Relaxed structures: Ni(111) on Al2O3(11−20) (corundum structure)

The metal film is strained to fit the substrate, and the learned potential PET-MAD placed it. DFT then relaxed the substrate's upper half and the film's two nearest planes, with the rest of the film rigid.

The substrate's slab alone (32 Al and 48 O atoms), relaxed in r2SCAN+rVV10:
80
Lattice="-6.4652 5.094 0 -7.5065 -5.094 0 0 0 27.6262" pbc="T T F"
O -8.734 -0.003 5.5
O -1.748 -0.003 5.5
O -6.476 -1.809 5.753
O -10.989 1.808 5.753
O -4.003 1.808 5.753
O -5.955 3.285 5.753
Al -8.089 -1.332 6.388
Al -9.378 1.327 6.387
Al -2.392 1.327 6.387
Al -7.568 3.762 6.388
Al -6.262 -3.488 6.475
Al -11.724 -1.608 6.476
Al -4.738 -1.608 6.476
Al -5.741 1.606 6.475
O -8.024 -3.317 7.044
O -9.964 -1.778 7.046
O -2.978 -1.778 7.046
O -7.503 1.777 7.044
O -12.226 0 7.277
O -5.24 0 7.277
O -5.5 -2.547 7.971
O -4.98 2.546 7.971
O -7.736 -0.761 8.097
O -9.729 0.761 8.097
O -2.744 0.761 8.097
O -7.215 4.333 8.097
Al -8.445 -4.03 8.76
Al -9.541 -1.064 8.76
Al -2.555 -1.064 8.76
Al -6.073 -1.021 8.82
Al -11.392 1.021 8.821
Al -4.406 1.021 8.821
Al -7.925 1.064 8.76
Al -5.553 4.073 8.82
O -6.75 -4.314 9.521
O -11.235 -0.78 9.521
O -4.249 -0.781 9.521
O -6.23 0.78 9.521
O -8.993 -2.547 9.713
O -8.472 2.547 9.713
O -8.732 0 10.282
O -1.747 0 10.282
O -6.49 -1.76 10.479
O -10.975 1.76 10.479
O -3.99 1.76 10.479
O -5.969 3.334 10.479
Al -6.334 -3.57 11.158
Al -11.652 -1.524 11.157
Al -8.186 -1.483 11.224
Al -4.666 -1.524 11.157
Al -9.279 1.482 11.224
Al -5.813 1.524 11.158
Al -2.293 1.482 11.224
Al -7.666 3.611 11.224
O -7.997 -3.309 11.88
O -9.988 -1.786 11.88
O -3.002 -1.786 11.88
O -7.477 1.785 11.88
O -12.226 0 12.009
O -5.24 0 12.009
O -5.5 -2.548 12.713
O -4.979 2.546 12.713
O -7.764 -0.77 12.94
O -9.702 0.769 12.938
O -2.716 0.769 12.938
O -7.243 4.324 12.94
Al -6.001 -0.942 13.507
Al -11.463 0.94 13.507
Al -4.478 0.94 13.507
Al -5.481 4.152 13.507
Al -8.348 -3.88 13.594
Al -9.637 -1.217 13.595
Al -2.651 -1.217 13.595
Al -7.828 1.214 13.594
O -6.737 -4.359 14.23
O -11.248 -0.736 14.23
O -4.262 -0.736 14.23
O -6.217 0.734 14.23
O -8.993 -2.549 14.48
O -8.472 2.545 14.48

The strained film alone (56 Ni atoms), relaxed in r2SCAN+rVV10:
56
Lattice="-6.4652 5.094 0 -7.5065 -5.094 0 0 0 27.6262" pbc="T T F"
Ni -5.614 -3.342 16.64
Ni -8.072 -2.978 16.64
Ni -10.53 -2.615 16.64
Ni -3.931 -1.523 16.64
Ni -6.389 -1.159 16.64
Ni -8.847 -0.795 16.64
Ni -11.305 -0.431 16.64
Ni -13.762 -0.068 16.64
Ni -2.248 0.296 16.64
Ni -4.706 0.66 16.64
Ni -7.164 1.024 16.64
Ni -9.622 1.388 16.64
Ni -5.481 2.843 16.64
Ni -7.939 3.207 16.64
Ni -8.433 -4.329 18.635
Ni -4.292 -2.874 18.635
Ni -6.75 -2.51 18.635
Ni -9.208 -2.146 18.635
Ni -11.665 -1.782 18.635
Ni -2.609 -1.055 18.635
Ni -5.067 -0.691 18.635
Ni -7.525 -0.327 18.635
Ni -9.982 0.037 18.635
Ni -12.44 0.401 18.635
Ni -3.384 1.129 18.635
Ni -5.842 1.492 18.635
Ni -8.3 1.856 18.635
Ni -6.617 3.675 18.635
Ni -7.111 -3.863 20.639
Ni -5.428 -2.044 20.639
Ni -7.886 -1.68 20.639
Ni -10.344 -1.316 20.639
Ni -1.288 -0.588 20.639
Ni -3.745 -0.224 20.639
Ni -6.203 0.14 20.639
Ni -8.661 0.503 20.639
Ni -11.119 0.867 20.639
Ni -2.063 1.595 20.639
Ni -4.52 1.959 20.639
Ni -6.978 2.323 20.639
Ni -9.436 2.687 20.639
Ni -5.295 4.142 20.639
Ni -5.731 -3.378 22.64
Ni -8.189 -3.014 22.64
Ni -4.048 -1.558 22.64
Ni -6.506 -1.194 22.64
Ni -8.964 -0.831 22.64
Ni -11.421 -0.467 22.64
Ni -2.365 0.261 22.64
Ni -4.823 0.625 22.64
Ni -7.281 0.989 22.64
Ni -9.739 1.352 22.64
Ni -3.14 2.444 22.64
Ni -5.598 2.808 22.64
Ni -8.056 3.172 22.64
Ni -6.373 4.991 22.64
